Relaxed structures: PbHf0.25Ti0.75O3/KTa0.5Sb0.5O3 on BaHf0.25Ti0.75O3(001)

Each layer is strained to the substrate's lattice, and an alloy is one ordered cell. In a superlattice, the layers' middles were held while the interfaces relaxed.

Bulk KTa0.5Sb0.5O3, strained in its (001) plane, started from a⁻a⁻c⁻ tilts (KTa0.5Sb0.5O3), relaxed in r2SCAN:
{"group": "I4/mmm", "cell": {"a": 5.713, "c": 7.9}, "sites": [["K", "4d", 0, 0.5, 0.25], ["O", "4e", 0, 0, 0.2501], ["O", "8h", 0.2495, 0.2495, 0], ["Sb", "2b", 0, 0, 0.5], ["Ta", "2a", 0, 0, 0]]}

A superlattice of the two layers (3 Hf, 11 K, 72 O, 13 Pb, 5 Sb, 6 Ta and 10 Ti atoms), relaxed in r2SCAN:
120
Lattice="5.713 0 0 0 5.713 0 -0.0571 -0.0017 47.2689" pbc="T T T"
Ti 2.885 2.684 0.045
Ta 0.004 5.612 0.039
O 0.017 0.029 1.986
K 0.01 2.838 1.97
O 2.85 2.86 1.965
K 2.86 5.677 1.973
O 4.286 1.431 3.943
Ta 2.859 2.852 3.929
O 1.432 4.286 3.942
O 4.289 4.285 3.934
Sb 0.004 0.001 3.961
O 1.435 1.431 3.95
O 0 0.001 5.926
K 0.002 2.858 5.924
O 2.86 2.86 5.928
K 2.859 5.712 5.924
Ta 0.001 0 7.9
O 1.426 1.425 7.9
O 4.288 1.425 7.9
Sb 2.857 2.856 7.9
O 1.426 4.288 7.9
O 4.288 4.288 7.9
O 0.001 0 9.876
K 2.857 0 9.875
K 0.001 2.856 9.875
O 2.857 2.856 9.874
Sb 0.001 0 11.85
O 1.432 1.431 11.85
O 4.282 1.431 11.849
Ta 2.857 2.857 11.85
O 1.432 4.282 11.85
O 4.282 4.282 11.849
O 0.001 0 13.823
K 2.858 0 13.825
K 0.001 2.857 13.824
O 2.857 2.857 13.826
O 1.428 1.423 15.787
O 4.294 1.423 15.79
Sb 2.861 2.855 15.79
O 1.427 4.288 15.785
O 4.295 4.288 15.787
Ta 0.005 5.711 15.779
K 0.009 2.858 17.749
O 2.86 2.862 17.749
K 2.863 5.694 17.746
O 0.012 0 17.756
O 1.445 1.433 19.717
O 4.292 1.43 19.714
Ta 2.871 2.802 19.74
O 4.287 4.292 19.731
Sb 0.005 5.698 19.705
O 1.463 4.305 19.752
O 0.039 0.016 21.638
K -0.011 2.838 21.742
O 2.878 2.916 21.682
Pb 2.792 5.453 21.847
O 1.513 1.463 23.662
Ti 2.793 2.757 23.721
O 1.548 4.324 23.66
O 4.242 4.289 23.715
Hf 5.66 5.697 23.686
O 4.283 1.519 23.783
O 0.207 0.021 25.723
Pb 5.391 2.79 25.676
O 2.883 2.936 25.685
Pb 2.642 5.487 25.683
O 4.367 1.466 27.526
O 4.374 4.292 27.542
Ti 5.526 5.701 27.606
O 1.498 1.461 27.742
Ti 2.7 2.81 27.661
O 1.535 4.298 27.725
O 5.654 0.029 29.505
Pb 5.551 2.806 29.507
O 3.101 2.878 29.575
Pb 2.614 5.638 29.556
O 1.447 1.469 31.348
O 1.452 4.248 31.349
Hf -0.021 -0.001 31.549
Ti 2.835 2.856 31.549
O 4.219 1.464 31.749
O 4.224 4.242 31.75
O 2.603 2.855 33.539
O 0.224 0 33.589
Pb 2.864 -0.001 33.565
Pb 5.611 2.856 33.568
O 4.254 1.429 35.295
O 4.254 4.282 35.294
Ti -0.03 -0.001 35.479
Ti 2.826 2.856 35.479
O 1.399 1.429 35.664
O 1.399 4.282 35.663
Pb 2.789 -0.001 37.393
O 5.429 -0.001 37.369
Pb 0.042 2.855 37.39
O 3.05 2.856 37.42
O 1.444 4.303 39.24
O 1.38 1.541 39.268
Ti 2.88 2.796 39.381
Hf -0.032 5.673 39.409
O 4.199 1.501 39.521
O 4.168 4.295 39.562
O 2.637 2.975 41.416
Pb 2.869 5.38 41.418
O 0.061 0.147 41.468
Pb 0.097 2.617 41.455
O 4.235 1.528 43.317
O 4.219 4.393 43.302
O 1.349 1.547 43.427
Ti 2.836 2.671 43.37
O 1.355 4.386 43.43
Ti -0.033 5.559 43.364
O 5.603 0.144 45.316
Pb 0.033 2.611 45.302
O 2.829 2.988 45.31
Pb 2.833 5.383 45.315
O 1.371 1.498 47.205
O 1.366 4.36 47.207
O 4.235 4.352 47.242
O 4.223 1.485 47.261
